Relaxed crystal structures

Ti5Si3 (I4/mcm), relaxed in r2SCAN:
{"group": "I4/mcm", "cell": {"a": 9.904, "c": 4.944}, "sites": [["Ti", "4b", 0, 0.5, 0.25], ["Ti", "16k", 0.0795, 0.2182, 0], ["Si", "4a", 0, 0, 0.25], ["Si", "8h", 0.1611, 0.6611, 0]]}

Ti4TcSi3 (I4/mcm), relaxed in r2SCAN:
{"group": "I4/mcm", "cell": {"a": 9.743, "c": 4.96}, "sites": [["Tc", "4b", 0, 0.5, 0.25], ["Ti", "16k", 0.0787, 0.2206, 0], ["Si", "4a", 0, 0, 0.25], ["Si", "8h", 0.1594, 0.6594, 0]]}

Ti4VSi2B (I4/mcm), relaxed in r2SCAN:
{"group": "I4/mcm", "cell": {"a": 9.611, "c": 4.746}, "sites": [["V", "4b", 0, 0.5, 0.25], ["Ti", "16k", 0.0761, 0.2068, 0], ["B", "4a", 0, 0, 0.25], ["Si", "8h", 0.1585, 0.6585, 0]]}

Ti4BeSi3 (I4/mcm), relaxed in r2SCAN:
{"group": "I4/mcm", "cell": {"a": 9.751, "c": 4.783}, "sites": [["Be", "4b", 0, 0.5, 0.25], ["Ti", "16k", 0.0825, 0.2183, 0], ["Si", "4a", 0, 0, 0.25], ["Si", "8h", 0.1532, 0.6532, 0]]}
